Relaxed point defects in Hf4Mo4NC7 (P63mc)

Each is one defect in a periodic cell, named by the atoms that it adds and removes. Nearby atoms may have rearranged, and its site needn't be the most stable one. Unless it was free, the lattice is the bulk crystal's, which may come from another functional.

One interstitial H atom (C14HHf8Mo8N2), relaxed in r2SCAN with the lattice free:
33
Lattice="6.2607 0.0038 -0.0019 3.1271 -5.4239 -0.0019 0.0033 -0.0019 -10.5807" pbc="T T T"
Hf 6.26 -5.42 -10.563
Hf 4.7 -2.718 -10.564
Hf 7.82 -2.718 -10.563
Hf 6.26 0 -10.554
N 3.131 -1.812 -9.27
C 4.693 -4.522 -9.206
C 7.824 -4.522 -9.205
C 6.259 -1.81 -9.206
Mo 3.129 -3.617 -7.917
Mo 6.26 -3.618 -7.931
Mo 1.567 -0.909 -7.916
Mo 4.693 -0.908 -7.917
C 4.687 -4.526 -6.652
C 7.832 -4.526 -6.656
C 6.26 -1.803 -6.652
C 3.133 -1.813 -6.648
Hf 1.568 -2.718 -5.304
Hf 4.695 -2.715 -5.302
Hf 3.134 -0.005 -5.304
Hf 6.262 -0.001 -5.285
N 6.281 -3.631 -4.051
C 3.104 -3.634 -3.936
C 1.565 -0.908 -3.929
C 4.695 -0.878 -3.936
Mo 4.677 -4.559 -2.62
Mo 7.822 -4.52 -2.625
H 4.717 -2.728 -2.619
Mo 3.11 -1.8 -2.636
Mo 6.283 -1.777 -2.62
C 3.101 -3.634 -1.335
C 6.273 -3.626 -1.33
C 1.56 -0.905 -1.333
C 4.694 -0.874 -1.335
